Relaxed structures from a DFT study of Cl at the coincidence interface of Mo(110) with N-terminated WC-type TaN(0001)

They can include metastable forms and reference structures, such as a clean host or a free molecule. Learned potentials proposed many of the starting structures, and made any amorphous part.

A periodic cell (ClMo88N56Ta42), relaxed in r2SCAN with the first 43 atoms held:
187
Lattice="0 7.7175 0 -13.6428 0 0 0.6107 1.8029 22.695" pbc="T T T"
Ta -2.503 2.002 19.205
Ta -5.38 2.527 19.199
Ta -0.578 4.255 19.222
Ta -3.467 4.739 19.202
Ta -6.343 5.292 19.223
Ta -1.54 6.986 19.209
Ta -4.421 7.488 19.194
Ta -7.311 8.058 19.226
Ta 0.396 9.234 19.241
Ta -8.296 3.112 19.259
Ta -11.268 3.704 19.316
Ta -9.288 5.874 19.284
Ta -12.262 6.477 19.276
Ta -10.272 8.638 19.3
N -6.949 1.996 20.497
N -7.91 4.771 20.52
N -5.987 6.945 20.514
N -8.869 7.511 20.513
N -9.873 2.564 20.58
N -13.005 3.226 20.629
N -2.207 3.646 20.614
N -5.044 4.138 20.58
N -0.305 5.943 20.621
N -3.147 6.373 20.606
N -12.034 8.201 20.637
N -1.248 8.647 20.626
N -4.09 9.1 20.596
N -10.993 5.407 20.696
Mo -2.553 1.939 22.058
Mo -5.4 2.187 22.071
Mo -0.736 4.326 22.074
Mo -3.5 4.634 22.053
Mo -12.505 6.724 22.143
Mo -1.613 6.983 22.061
Mo -4.436 7.294 22.051
Mo 0.211 9.377 22.099
Mo -10.798 1.793 22.237
Mo -8.129 2.03 22.219
Mo -9.119 4.539 22.16
Mo -6.352 4.677 22.176
Mo -9.86 7.12 22.222
Mo -7.203 7.239 22.205
Mo -11.783 4.179 22.285
Mo -2.365 1.374 1.627
Mo -7.844 1.463 1.625
Mo -5.08 1.458 1.61
Mo -5.998 4.037 1.608
Mo -3.262 3.984 1.607
Mo -1.446 6.476 1.636
Mo -6.907 6.612 1.627
Mo -4.174 6.582 1.602
Mo -11.482 3.903 1.744
Mo -0.544 3.877 1.679
Mo -8.773 4.005 1.653
Mo -12.401 6.442 1.732
Mo -9.668 6.555 1.738
Mo -13.307 1.285 1.757
Mo -10.578 1.368 1.757
Mo -9.637 2.647 3.939
Mo -6.913 2.693 3.879
Mo -4.19 2.696 3.861
Mo -1.472 2.677 3.901
Mo -13.292 5.225 3.934
Mo -10.547 5.218 3.947
Mo -7.816 5.242 3.899
Mo -5.092 5.272 3.866
Mo -2.374 5.25 3.877
Mo -8.723 7.803 3.925
Mo -6.007 7.847 3.865
Mo -3.276 7.827 3.866
Mo -0.56 7.806 3.917
Mo -12.385 2.647 3.962
Mo -11.465 7.787 3.968
Mo -7.815 1.339 6.124
Mo -5.091 1.34 6.068
Mo -2.353 1.368 6.098
Mo -8.726 3.905 6.132
Mo -5.996 3.912 6.098
Mo -3.267 3.939 6.103
Mo -0.549 3.948 6.138
Mo -9.639 6.479 6.148
Mo -6.907 6.486 6.099
Mo -4.183 6.491 6.083
Mo -1.447 6.514 6.122
Mo -10.549 1.337 6.159
Mo -13.284 1.366 6.165
Mo -11.467 3.926 6.17
Mo -12.373 6.504 6.169
Mo -4.176 2.568 8.247
Mo -6.926 2.517 8.336
Mo -7.837 5.098 8.321
Mo -5.142 5.23 8.339
Mo -8.714 7.66 8.347
Mo -6.003 7.691 8.342
Mo -3.239 7.802 8.286
Mo -9.616 2.531 8.373
Mo -12.318 2.615 8.412
Mo -1.388 2.68 8.377
Mo -10.519 5.121 8.4
Mo -13.254 5.235 8.421
Mo -2.287 5.255 8.356
Mo -11.424 7.73 8.413
Mo -0.519 7.832 8.408
Cl -3.732 4.284 9.987
Mo -10.29 1.033 10.648
Mo -13.172 1.397 10.648
Mo -2.431 1.683 10.606
Mo -0.453 4.06 10.608
Mo -6.526 5.516 10.648
Mo -12.216 6.43 10.648
Mo -1.474 6.851 10.622
Mo -4.418 7.634 10.635
Mo -5.492 2.676 10.685
Mo -8.362 3.297 10.655
Mo -11.271 3.746 10.651
Mo -9.336 6.034 10.655
Mo -7.404 8.262 10.663
N -0.196 5.848 12.048
N -4.15 1.52 12.051
N -7.086 2.127 12.068
N -9.975 2.654 12.074
N -12.853 3.105 12.08
N -2.068 3.608 12.079
N -5.263 4.267 12.135
N -8.075 4.886 12.087
N -10.936 5.383 12.077
N -3.157 6.507 12.055
N -6.135 7.087 12.06
N -9.014 7.638 12.076
N -11.893 8.105 12.078
N -1.145 8.596 12.058
Ta -3.481 4.787 13.328
Ta -2.484 2.037 13.43
Ta -0.546 4.209 13.45
Ta -1.532 6.975 13.444
Ta -4.45 7.561 13.44
Ta -13.204 1.468 13.48
Ta -5.451 2.622 13.472
Ta -8.372 3.184 13.491
Ta -11.269 3.707 13.493
Ta -6.433 5.38 13.474
Ta -9.34 5.937 13.496
Ta -12.246 6.447 13.483
Ta -7.393 8.146 13.482
Ta -10.301 8.683 13.494
N -4.12 1.484 14.891
N -7.059 2.056 14.924
N -9.978 2.603 14.946
N -12.883 3.133 14.927
N -2.172 3.682 14.87
N -5.103 4.25 14.892
N -8.037 4.813 14.936
N -10.948 5.353 14.944
N -0.218 5.886 14.911
N -3.149 6.429 14.864
N -6.08 7.013 14.91
N -9.006 7.57 14.94
N -11.913 8.1 14.936
N -1.192 8.64 14.898
Ta -2.494 2.022 16.317
Ta -5.417 2.576 16.33
Ta -0.547 4.235 16.34
Ta -3.469 4.776 16.294
Ta -6.394 5.336 16.344
Ta -1.521 6.984 16.326
Ta -4.441 7.532 16.316
Ta 0.427 1.483 16.362
Ta -8.347 3.14 16.376
Ta -11.27 3.693 16.396
Ta -9.323 5.897 16.388
Ta -12.244 6.447 16.379
Ta -7.37 8.097 16.357
Ta -10.297 8.655 16.393
N -4.104 1.45 17.75
N -3.138 6.411 17.747
N -7.029 2.017 17.773
N -9.967 2.583 17.833
N -12.893 3.151 17.809
N -2.172 3.671 17.757
N -5.074 4.21 17.755
N -8.009 4.78 17.794
N -10.948 5.344 17.843
N -0.224 5.897 17.788
N -6.048 6.968 17.76
N -8.99 7.537 17.809
N -11.921 8.108 17.823
N -1.198 8.641 17.772

A periodic cell (ClMo88N56Ta42), relaxed in r2SCAN with the first 43 atoms held:
187
Lattice="0 7.7175 0 -13.6428 0 0 0.6107 1.8029 22.695" pbc="T T T"
Ta -2.503 2.002 19.205
Ta -5.38 2.527 19.199
Ta -0.578 4.255 19.222
Ta -3.467 4.739 19.202
Ta -6.343 5.292 19.223
Ta -1.54 6.986 19.209
Ta -4.421 7.488 19.194
Ta -7.311 8.058 19.226
Ta 0.396 9.234 19.241
Ta -8.296 3.112 19.259
Ta -11.268 3.704 19.316
Ta -9.288 5.874 19.284
Ta -12.262 6.477 19.276
Ta -10.272 8.638 19.3
N -6.949 1.996 20.497
N -7.91 4.771 20.52
N -5.987 6.945 20.514
N -8.869 7.511 20.513
N -9.873 2.564 20.58
N -13.005 3.226 20.629
N -2.207 3.646 20.614
N -5.044 4.138 20.58
N -0.305 5.943 20.621
N -3.147 6.373 20.606
N -12.034 8.201 20.637
N -1.248 8.647 20.626
N -4.09 9.1 20.596
N -10.993 5.407 20.696
Mo -2.553 1.939 22.058
Mo -5.4 2.187 22.071
Mo -0.736 4.326 22.074
Mo -3.5 4.634 22.053
Mo -12.505 6.724 22.143
Mo -1.613 6.983 22.061
Mo -4.436 7.294 22.051
Mo 0.211 9.377 22.099
Mo -10.798 1.793 22.237
Mo -8.129 2.03 22.219
Mo -9.119 4.539 22.16
Mo -6.352 4.677 22.176
Mo -9.86 7.12 22.222
Mo -7.203 7.239 22.205
Mo -11.783 4.179 22.285
Mo -2.382 1.418 1.629
Mo -7.858 1.497 1.622
Mo -5.098 1.497 1.61
Mo -3.279 4.024 1.609
Mo -6.014 4.071 1.604
Mo -1.465 6.525 1.637
Mo -6.923 6.647 1.623
Mo -4.191 6.624 1.601
Mo -11.498 3.943 1.744
Mo -0.563 3.924 1.676
Mo -8.785 4.041 1.653
Mo -12.42 6.484 1.732
Mo -9.68 6.594 1.732
Mo -13.327 1.331 1.753
Mo -10.591 1.409 1.76
Mo -9.657 2.727 3.933
Mo -6.938 2.783 3.876
Mo -4.213 2.784 3.855
Mo -1.499 2.758 3.904
Mo -13.326 5.306 3.932
Mo -10.571 5.294 3.94
Mo -7.839 5.332 3.891
Mo -2.404 5.338 3.882
Mo -5.12 5.364 3.861
Mo -8.746 7.887 3.923
Mo -6.027 7.937 3.864
Mo -3.308 7.919 3.873
Mo -0.595 7.886 3.923
Mo -12.417 2.726 3.958
Mo -11.493 7.863 3.954
Mo -10.59 1.455 6.137
Mo -7.84 1.463 6.132
Mo -5.128 1.487 6.083
Mo -2.4 1.5 6.106
Mo -11.512 4.046 6.138
Mo -8.751 4.023 6.138
Mo -6.023 4.038 6.07
Mo -3.296 4.075 6.082
Mo -0.595 4.068 6.149
Mo -9.677 6.6 6.14
Mo -6.933 6.607 6.096
Mo -4.208 6.639 6.09
Mo -1.499 6.646 6.133
Mo -13.328 1.482 6.158
Mo -12.422 6.621 6.151
Mo -9.774 2.727 8.3
Mo -4.169 2.861 8.28
Mo -7.828 5.337 8.287
Mo -5.105 5.36 8.29
Mo -8.784 7.814 8.314
Mo -6.023 7.884 8.329
Mo -3.304 8.03 8.348
Mo -12.403 2.745 8.389
Mo -6.885 2.701 8.402
Mo -1.471 2.864 8.394
Mo -10.58 5.271 8.389
Mo -13.298 5.354 8.404
Mo -2.392 5.462 8.378
Mo -11.485 7.849 8.391
Mo -0.566 7.968 8.412
Cl -8.417 2.599 10.181
Mo -13.175 1.429 10.647
Mo -2.42 1.788 10.608
Mo -5.186 2.475 10.624
Mo -11.336 3.782 10.646
Mo -0.474 4.107 10.629
Mo -3.376 4.548 10.624
Mo -6.315 5.372 10.627
Mo -9.268 6.011 10.633
Mo -12.201 6.468 10.646
Mo -1.444 6.807 10.617
Mo -4.386 7.293 10.645
Mo -10.322 1.009 10.675
Mo -7.249 8.147 10.685
N -4.058 1.342 12.041
N -2.114 3.567 12.042
N -5.074 4.152 12
N -3.094 6.312 12.03
N -12.874 3.099 12.086
N -8.01 4.878 12.078
N -10.919 5.369 12.059
N -0.18 5.825 12.069
N -6.064 6.972 12.063
N -8.993 7.583 12.086
N -11.886 8.091 12.068
N -1.147 8.548 12.051
N -6.935 1.941 12.169
N -10.085 2.584 12.165
Ta -8.333 3.126 13.377
Ta -3.448 4.705 13.447
Ta -6.395 5.3 13.445
Ta -13.202 1.439 13.482
Ta -2.466 1.949 13.454
Ta -5.386 2.516 13.454
Ta -11.267 3.675 13.496
Ta -0.529 4.183 13.473
Ta -9.293 5.889 13.468
Ta -12.223 6.419 13.482
Ta -1.493 6.921 13.46
Ta -4.413 7.462 13.458
Ta -7.342 8.08 13.488
Ta -10.29 8.653 13.498
N -4.094 1.421 14.893
N -7.026 2.007 14.906
N -9.958 2.574 14.934
N -12.874 3.106 14.933
N -2.149 3.631 14.896
N -5.075 4.186 14.891
N -8.007 4.762 14.897
N -10.929 5.327 14.943
N -0.199 5.854 14.917
N -3.119 6.379 14.891
N -6.05 6.947 14.905
N -8.983 7.529 14.938
N -11.9 8.075 14.938
N -1.174 8.597 14.907
Ta -2.48 1.988 16.331
Ta -5.405 2.538 16.327
Ta -8.33 3.109 16.343
Ta -3.455 4.739 16.325
Ta -6.381 5.297 16.334
Ta -1.505 6.956 16.339
Ta -4.428 7.494 16.326
Ta -13.2 1.46 16.366
Ta -11.251 3.672 16.393
Ta -0.531 4.209 16.352
Ta -9.306 5.869 16.375
Ta -12.225 6.426 16.38
Ta -7.356 8.062 16.352
Ta -10.278 8.631 16.388
N -4.099 1.432 17.751
N -7.024 2.001 17.766
N -9.954 2.57 17.826
N -12.882 3.139 17.811
N -2.162 3.652 17.765
N -5.072 4.19 17.757
N -8.001 4.757 17.784
N -10.937 5.332 17.84
N -0.214 5.885 17.791
N -3.129 6.396 17.754
N -6.043 6.946 17.759
N -8.981 7.518 17.805
N -11.911 8.097 17.822
N -1.188 8.627 17.776

A periodic cell (ClMo88N56Ta42), relaxed in r2SCAN with the first 43 atoms held:
187
Lattice="0 7.7175 0 -13.6428 0 0 0.6107 1.8029 22.695" pbc="T T T"
Ta -2.503 2.002 19.205
Ta -5.38 2.527 19.199
Ta -0.578 4.255 19.222
Ta -3.467 4.739 19.202
Ta -6.343 5.292 19.223
Ta -1.54 6.986 19.209
Ta -4.421 7.488 19.194
Ta -7.311 8.058 19.226
Ta 0.396 9.234 19.241
Ta -8.296 3.112 19.259
Ta -11.268 3.704 19.316
Ta -9.288 5.874 19.284
Ta -12.262 6.477 19.276
Ta -10.272 8.638 19.3
N -6.949 1.996 20.497
N -7.91 4.771 20.52
N -5.987 6.945 20.514
N -8.869 7.511 20.513
N -9.873 2.564 20.58
N -13.005 3.226 20.629
N -2.207 3.646 20.614
N -5.044 4.138 20.58
N -0.305 5.943 20.621
N -3.147 6.373 20.606
N -12.034 8.201 20.637
N -1.248 8.647 20.626
N -4.09 9.1 20.596
N -10.993 5.407 20.696
Mo -2.553 1.939 22.058
Mo -5.4 2.187 22.071
Mo -0.736 4.326 22.074
Mo -3.5 4.634 22.053
Mo -12.505 6.724 22.143
Mo -1.613 6.983 22.061
Mo -4.436 7.294 22.051
Mo 0.211 9.377 22.099
Mo -10.798 1.793 22.237
Mo -8.129 2.03 22.219
Mo -9.119 4.539 22.16
Mo -6.352 4.677 22.176
Mo -9.86 7.12 22.222
Mo -7.203 7.239 22.205
Mo -11.783 4.179 22.285
Mo -2.368 1.395 1.628
Mo -7.85 1.477 1.62
Mo -5.087 1.476 1.607
Mo -3.266 4.004 1.605
Mo -6.005 4.053 1.601
Mo -1.452 6.499 1.639
Mo -6.915 6.628 1.622
Mo -4.18 6.602 1.596
Mo -11.491 3.92 1.746
Mo -0.551 3.899 1.677
Mo -8.778 4.02 1.655
Mo -12.41 6.461 1.734
Mo -9.675 6.572 1.735
Mo -13.313 1.306 1.755
Mo -10.585 1.385 1.761
Mo -4.204 2.738 3.846
Mo -9.645 2.677 3.928
Mo -6.926 2.729 3.87
Mo -1.487 2.709 3.898
Mo -10.558 5.244 3.947
Mo -13.306 5.256 3.937
Mo -7.826 5.278 3.887
Mo -5.106 5.312 3.854
Mo -2.389 5.287 3.878
Mo -8.736 7.834 3.922
Mo -0.574 7.839 3.925
Mo -6.015 7.885 3.858
Mo -3.292 7.867 3.865
Mo -12.399 2.679 3.966
Mo -11.477 7.814 3.967
Mo -7.819 1.373 6.12
Mo -5.113 1.411 6.062
Mo -2.396 1.443 6.079
Mo -8.739 3.945 6.132
Mo -6.017 3.967 6.064
Mo -3.287 4.004 6.088
Mo -9.644 6.513 6.136
Mo -6.914 6.532 6.09
Mo -4.203 6.564 6.076
Mo -1.476 6.58 6.125
Mo -13.301 1.419 6.166
Mo -10.559 1.38 6.154
Mo -11.476 3.965 6.164
Mo -0.569 4.002 6.151
Mo -12.393 6.55 6.171
Mo -6.928 2.587 8.339
Mo -4.195 2.748 8.279
Mo -7.822 5.138 8.319
Mo -5.11 5.243 8.309
Mo -2.382 5.383 8.345
Mo -8.731 7.708 8.329
Mo -6.025 7.757 8.345
Mo -3.31 7.94 8.3
Mo -9.621 2.559 8.35
Mo -12.353 2.68 8.403
Mo -1.478 2.798 8.38
Mo -10.494 5.13 8.391
Mo -13.257 5.24 8.431
Mo -11.373 7.749 8.423
Mo -0.659 7.988 8.354
Cl -12.839 6.908 10.072
Mo -2.435 1.823 10.631
Mo -5.368 2.561 10.635
Mo -0.558 4.016 10.633
Mo -3.419 4.611 10.648
Mo -6.374 5.405 10.646
Mo -9.298 5.999 10.636
Mo -1.594 6.714 10.627
Mo -4.397 7.435 10.639
Mo -10.205 1.111 10.652
Mo -13.089 1.526 10.662
Mo -8.333 3.26 10.656
Mo -11.23 3.741 10.651
Mo -7.359 8.207 10.662
N -4.131 1.413 12.017
N -5.123 4.212 12.038
N -3.156 6.347 12.026
N -7.064 2.087 12.069
N -9.928 2.669 12.094
N -12.865 3.132 12.059
N -2.173 3.584 12.05
N -8.02 4.855 12.072
N -10.875 5.348 12.099
N -0.33 5.788 12.13
N -6.102 7.017 12.058
N -8.987 7.628 12.055
N -11.836 8.233 12.14
N -1.181 8.592 12.082
Ta -12.23 6.446 13.371
Ta -13.192 1.471 13.475
Ta -2.495 1.971 13.457
Ta -5.423 2.564 13.458
Ta -8.334 3.166 13.49
Ta -11.245 3.725 13.484
Ta -0.554 4.203 13.474
Ta -3.483 4.732 13.459
Ta -6.398 5.343 13.468
Ta -9.32 5.916 13.475
Ta -1.522 6.937 13.456
Ta -4.453 7.508 13.456
Ta -7.372 8.115 13.477
Ta -10.281 8.688 13.49
N -4.117 1.449 14.892
N -7.039 2.031 14.918
N -9.961 2.603 14.944
N -12.876 3.13 14.931
N -2.169 3.65 14.9
N -5.095 4.213 14.899
N -8.016 4.798 14.929
N -10.938 5.357 14.919
N -0.211 5.874 14.899
N -3.144 6.406 14.893
N -6.068 6.981 14.907
N -8.99 7.557 14.937
N -11.903 8.095 14.918
N -1.185 8.619 14.905
Ta -2.487 2.003 16.331
Ta -5.413 2.556 16.333
Ta -0.537 4.225 16.347
Ta -3.463 4.757 16.329
Ta -6.39 5.319 16.346
Ta -1.512 6.972 16.333
Ta -4.437 7.513 16.326
Ta 0.437 1.475 16.358
Ta -8.34 3.129 16.373
Ta -11.262 3.691 16.388
Ta -9.317 5.891 16.377
Ta -12.235 6.443 16.351
Ta -7.365 8.081 16.355
Ta -10.289 8.648 16.386
N -4.103 1.441 17.752
N -7.026 2.008 17.772
N -9.964 2.58 17.83
N -12.886 3.146 17.809
N -2.165 3.66 17.765
N -5.076 4.199 17.76
N -8.007 4.774 17.792
N -10.946 5.344 17.836
N -0.216 5.894 17.785
N -3.133 6.406 17.755
N -6.047 6.958 17.761
N -8.987 7.531 17.806
N -11.917 8.102 17.816
N -1.192 8.635 17.775

A periodic cell (ClMo88N56Ta42), relaxed in r2SCAN with the first 43 atoms held:
187
Lattice="0 7.7175 0 -13.6428 0 0 0.6107 1.8029 22.695" pbc="T T T"
Ta -2.503 2.002 19.205
Ta -5.38 2.527 19.199
Ta -0.578 4.255 19.222
Ta -3.467 4.739 19.202
Ta -6.343 5.292 19.223
Ta -1.54 6.986 19.209
Ta -4.421 7.488 19.194
Ta -7.311 8.058 19.226
Ta 0.396 9.234 19.241
Ta -8.296 3.112 19.259
Ta -11.268 3.704 19.316
Ta -9.288 5.874 19.284
Ta -12.262 6.477 19.276
Ta -10.272 8.638 19.3
N -6.949 1.996 20.497
N -7.91 4.771 20.52
N -5.987 6.945 20.514
N -8.869 7.511 20.513
N -9.873 2.564 20.58
N -13.005 3.226 20.629
N -2.207 3.646 20.614
N -5.044 4.138 20.58
N -0.305 5.943 20.621
N -3.147 6.373 20.606
N -12.034 8.201 20.637
N -1.248 8.647 20.626
N -4.09 9.1 20.596
N -10.993 5.407 20.696
Mo -2.553 1.939 22.058
Mo -5.4 2.187 22.071
Mo -0.736 4.326 22.074
Mo -3.5 4.634 22.053
Mo -12.505 6.724 22.143
Mo -1.613 6.983 22.061
Mo -4.436 7.294 22.051
Mo 0.211 9.377 22.099
Mo -10.798 1.793 22.237
Mo -8.129 2.03 22.219
Mo -9.119 4.539 22.16
Mo -6.352 4.677 22.176
Mo -9.86 7.12 22.222
Mo -7.203 7.239 22.205
Mo -11.783 4.179 22.285
Mo -2.388 1.42 1.636
Mo -7.86 1.494 1.62
Mo -5.101 1.496 1.614
Mo -3.283 4.03 1.608
Mo -6.014 4.069 1.615
Mo -1.469 6.525 1.64
Mo -6.925 6.646 1.627
Mo -4.191 6.624 1.6
Mo -11.504 3.941 1.745
Mo -0.567 3.923 1.68
Mo -8.792 4.034 1.652
Mo -12.426 6.483 1.736
Mo -9.682 6.586 1.739
Mo -13.328 1.33 1.756
Mo -10.598 1.405 1.762
Mo -9.662 2.725 3.928
Mo -6.941 2.785 3.871
Mo -4.228 2.77 3.878
Mo -1.511 2.754 3.916
Mo -13.331 5.298 3.938
Mo -7.837 5.338 3.907
Mo -2.416 5.331 3.89
Mo -5.13 5.361 3.866
Mo -8.759 7.88 3.917
Mo -6.032 7.931 3.866
Mo -3.31 7.911 3.873
Mo -0.601 7.885 3.931
Mo -12.423 2.72 3.966
Mo -10.581 5.286 3.95
Mo -11.502 7.858 3.965
Mo -10.605 1.446 6.146
Mo -7.872 1.464 6.064
Mo -5.132 1.499 6.079
Mo -2.421 1.507 6.124
Mo -8.761 4.012 6.137
Mo -6.034 4.043 6.086
Mo -3.305 4.079 6.101
Mo -9.679 6.575 6.138
Mo -6.94 6.606 6.116
Mo -4.214 6.648 6.091
Mo -1.502 6.633 6.131
Mo -13.342 1.474 6.168
Mo -11.514 4.019 6.153
Mo -0.603 4.062 6.162
Mo -12.436 6.606 6.167
Mo -9.689 2.663 8.336
Mo -4.193 2.914 8.313
Mo -7.902 5.162 8.345
Mo -5.146 5.371 8.281
Mo -8.848 7.816 8.328
Mo -3.285 8.032 8.329
Mo -6.947 2.645 8.377
Mo -12.389 2.719 8.41
Mo -1.484 2.87 8.409
Mo -10.593 5.242 8.365
Mo -13.305 5.34 8.415
Mo -2.425 5.482 8.383
Mo -11.504 7.832 8.383
Cl -6.429 7.931 8.393
Mo -0.612 7.974 8.41
Mo -10.248 1.014 10.626
Mo -13.17 1.433 10.636
Mo -2.434 1.789 10.601
Mo -8.316 3.189 10.648
Mo -11.228 3.744 10.639
Mo -0.476 4.125 10.628
Mo -3.368 4.53 10.632
Mo -9.285 5.959 10.64
Mo -12.207 6.456 10.636
Mo -1.442 6.802 10.619
Mo -4.401 7.22 10.608
Mo -7.312 8.147 10.625
Mo -5.289 2.498 10.657
Mo -6.309 5.238 10.659
N -4.085 1.36 12.022
N -3.103 6.328 12.008
N -6.063 6.932 12.04
N -8.96 7.587 12.038
N -1.148 8.553 12.048
N -7.043 2.021 12.054
N -9.945 2.616 12.065
N -12.842 3.106 12.065
N -2.11 3.573 12.051
N -5.067 4.15 12.051
N -8.029 4.801 12.07
N -10.909 5.364 12.06
N -0.17 5.828 12.065
N -11.87 8.098 12.061
Ta -2.469 1.952 13.444
Ta -3.443 4.707 13.448
Ta -4.424 7.469 13.438
Ta -13.184 1.445 13.467
Ta -5.398 2.518 13.455
Ta -8.33 3.124 13.475
Ta -11.241 3.678 13.48
Ta -0.515 4.186 13.464
Ta -6.38 5.297 13.463
Ta -9.297 5.89 13.475
Ta -12.21 6.424 13.475
Ta -1.491 6.927 13.453
Ta -7.35 8.073 13.456
Ta -10.267 8.645 13.475
N -4.097 1.422 14.883
N -7.028 1.999 14.905
N -9.951 2.571 14.931
N -12.861 3.108 14.921
N -2.144 3.631 14.89
N -5.074 4.185 14.89
N -8.004 4.768 14.92
N -10.92 5.326 14.931
N -0.192 5.855 14.908
N -3.121 6.385 14.883
N -6.051 6.952 14.893
N -8.976 7.53 14.923
N -11.89 8.078 14.925
N -1.168 8.601 14.896
Ta -2.476 1.989 16.325
Ta -5.402 2.537 16.328
Ta -0.527 4.211 16.346
Ta -3.451 4.741 16.323
Ta -6.378 5.299 16.341
Ta -1.502 6.958 16.333
Ta -4.425 7.495 16.319
Ta -7.353 8.062 16.347
Ta -13.196 1.462 16.358
Ta -8.329 3.108 16.366
Ta -11.25 3.672 16.389
Ta -9.303 5.871 16.377
Ta -12.222 6.427 16.375
Ta -10.277 8.632 16.383
N -4.097 1.432 17.748
N -7.02 1.997 17.766
N -9.957 2.569 17.826
N -12.881 3.139 17.806
N -2.159 3.653 17.761
N -5.07 4.189 17.755
N -8 4.762 17.788
N -10.937 5.332 17.837
N -0.213 5.886 17.787
N -3.128 6.398 17.751
N -6.041 6.948 17.755
N -8.98 7.521 17.801
N -11.91 8.097 17.817
N -1.187 8.628 17.771
